Relaxed surfaces of MoGa2 (Fddd)

Miller indices refer to the conventional cell with roughly a = 8.4 Å, b = 4.9 Å, c = 8.8 Å. A slab's termination, or an adsorbate's site, needn't be the most stable one. Unless it was free, the lattice is the bulk crystal's, which may come from another functional.

A (001) slab (16 Ga and 8 Mo atoms), relaxed in r2SCAN+rVV10:
24
Lattice="4.8334 0 0 -2.3041 4.2489 0 0 0 29.9152" pbc="T T F"
Ga -0.253 1.588 7.126
Ga 2.438 3.167 7.149
Mo 2.186 0.417 7.507
Mo 1.366 1.964 9.288
Ga 3.782 0.61 9.507
Ga -1.075 3.348 9.515
Ga 1.304 0.619 11.635
Ga 1.349 3.378 11.643
Mo 3.744 1.993 11.717
Mo -2.27 4.193 13.816
Ga 2.47 1.336 13.867
Ga 0.112 2.781 13.881
Ga 0.052 1.337 16.03
Ga 2.527 2.783 16.016
Mo 0.145 4.194 16.081
Mo 1.323 2 18.18
Ga 3.716 0.626 18.262
Ga -1.072 3.384 18.254
Ga 1.361 0.618 20.389
Ga 1.337 3.354 20.382
Mo -1.055 1.972 20.609
Mo 4.598 0.425 22.389
Ga 0.02 3.172 22.749
Ga 2.16 1.592 22.774

A (111) slab (16 Ga and 8 Mo atoms), relaxed in r2SCAN+rVV10:
24
Lattice="4.8334 0 0 -1.2647 4.8694 0 0 0 29.5528" pbc="T T F"
Ga 3.596 2.809 7.516
Ga 2.372 0.616 8.233
Mo 1.18 2.928 8.627
Mo -1.234 4.847 9.355
Ga 3.67 2.258 9.982
Ga 1.249 4.254 10.802
Ga 1.251 1.626 11.082
Ga 3.661 3.677 12.096
Mo 3.692 1.079 12.39
Mo 1.265 3.003 13.331
Ga 1.327 0.428 13.675
Ga 3.718 2.403 14.628
Ga 2.493 4.673 14.925
Ga 1.315 1.779 15.878
Mo 0.113 4.072 16.222
Mo 3.783 1.127 17.163
Ga 2.549 3.398 17.457
Ga 1.391 0.58 18.471
Ga 0.128 2.822 18.75
Ga 2.54 4.818 19.571
Mo 2.611 2.229 20.197
Mo 0.197 4.148 20.926
Ga 0.27 1.59 21.32
Ga 2.614 4.267 22.037

A (100) slab (32 Ga and 16 Mo atoms), relaxed in r2SCAN+rVV10 with the first 22 atoms held:
48
Lattice="5.0309 0 0 -0.1708 8.6129 0 0 0 31.1929" pbc="T T F"
Mo 0 0 12.134
Mo 2.43 4.306 12.134
Ga 2.515 0 12.825
Ga -0.085 4.306 12.825
Ga 1.215 2.153 13.52
Ga 3.645 6.46 13.52
Mo 3.73 2.153 14.211
Mo 1.13 6.46 14.211
Ga 0 0 14.901
Ga 2.43 4.306 14.901
Ga 2.515 0 15.596
Ga -0.085 4.306 15.596
Mo 1.215 2.153 16.287
Mo 3.645 6.46 16.287
Ga 3.73 2.153 16.978
Ga 1.13 6.46 16.978
Ga 0 0 17.673
Ga 2.43 4.306 17.673
Mo 2.515 0 18.364
Mo -0.085 4.306 18.364
Ga 1.215 2.153 19.055
Ga 3.645 6.46 19.055
Ga 2.764 0.251 7.517
Ga 4.29 6.238 8.093
Ga 1.253 2.415 8.19
Mo 1.778 6.742 8.71
Mo 3.838 2.127 9.143
Ga 2.659 4.385 9.216
Ga -0.044 8.544 9.169
Mo 0.149 4.412 9.924
Mo 2.425 8.611 10.185
Ga 1.23 2.183 10.817
Ga 3.687 6.399 10.857
Ga 1.137 6.455 11.434
Ga 3.762 2.191 11.663
Ga 3.695 2.118 19.616
Ga 1.101 6.482 19.617
Mo 2.397 4.368 20.52
Mo 0.015 0.07 20.572
Ga 4.926 4.036 21.011
Ga 2.397 8.284 21.228
Ga 1.591 2.048 21.86
Ga 3.924 6.324 22.105
Mo 4.112 1.723 22.271
Mo 1.424 5.961 22.252
Ga 2.868 3.995 23.276
Ga 0.361 8.287 23.255
Ga 0.335 3.852 23.561

A (311) slab (20 Ga and 10 Mo atoms), relaxed in r2SCAN+rVV10:
30
Lattice="5.0309 0 0 -1.3858 7.6796 0 0 0 24.4806" pbc="T T F"
Ga 2.822 2.029 7.297
Ga 4.059 4.671 7.513
Ga 2.78 7.586 7.502
Ga 1.49 5.103 7.605
Mo 0.231 7.292 7.804
Mo 0.385 2.458 8.057
Mo 2.416 3.587 9.457
Ga 3.601 6.179 9.701
Ga 1.295 1.11 9.96
Mo 1.097 6.507 10.035
Ga 3.841 1.442 10.074
Ga -0.073 4.006 10.241
Mo 5.012 0.051 12.004
Ga 2.436 5.114 11.955
Ga 1.218 2.635 12.085
Ga 2.512 0.299 12.395
Mo 3.75 2.883 12.476
Ga -0.091 5.5 12.526
Ga 2.418 6.608 14.239
Ga -0.11 1.493 14.407
Mo 1.248 4.107 14.446
Ga 2.436 1.824 14.521
Ga 3.775 4.435 14.779
Mo -0.071 7.027 15.023
Mo 3.346 0.477 16.424
Mo 2.114 3.322 16.676
Ga 0.855 5.511 16.876
Ga -0.435 3.028 16.979
Ga 3.317 5.943 16.967
Ga 0.909 0.905 17.183

A (301) slab (32 Ga and 16 Mo atoms), relaxed in r2SCAN+rVV10:
48
Lattice="4.9448 0 0 0 13.785 0 0 0 23.8233" pbc="T T F"
Ga 0.037 6.379 7.135
Ga 1.199 13.271 7.135
Ga 4.8 1.718 7.582
Ga 1.381 8.61 7.582
Mo 0.956 4.137 7.839
Mo 0.281 11.03 7.839
Ga 2.577 6.051 8.236
Ga 3.604 12.944 8.236
Mo 2.316 1.355 8.531
Mo 3.865 8.248 8.531
Ga 3.391 3.661 8.662
Ga 2.79 10.553 8.662
Mo 0.088 5.331 9.758
Mo 1.148 12.223 9.758
Ga 4.875 0.78 9.961
Ga 1.306 7.673 9.961
Ga 1.25 3.009 10.248
Ga 4.931 9.901 10.248
Ga 2.418 0.472 11.078
Ga 3.763 7.364 11.078
Ga 2.567 5.024 11.241
Ga 3.614 11.916 11.241
Mo 3.762 2.731 11.308
Mo 2.419 9.623 11.308
Mo 1.29 6.876 12.515
Mo 4.891 13.769 12.515
Ga 0.094 4.583 12.583
Ga 1.142 11.476 12.583
Ga 1.291 2.243 12.745
Ga 4.89 9.135 12.745
Ga 3.722 6.598 13.576
Ga 2.459 13.491 13.576
Ga 3.778 1.934 13.862
Ga 2.403 8.827 13.862
Mo 2.56 4.276 14.065
Mo 3.621 11.169 14.065
Ga 0.919 5.946 15.161
Ga 0.317 12.839 15.161
Mo 1.393 1.359 15.293
Mo 4.788 8.252 15.293
Ga 0.104 3.556 15.587
Ga 1.132 10.448 15.587
Mo 3.428 5.47 15.984
Mo 2.753 12.362 15.984
Ga 3.854 0.997 16.241
Ga 2.327 7.889 16.241
Ga 2.509 3.228 16.688
Ga 3.672 10.121 16.688
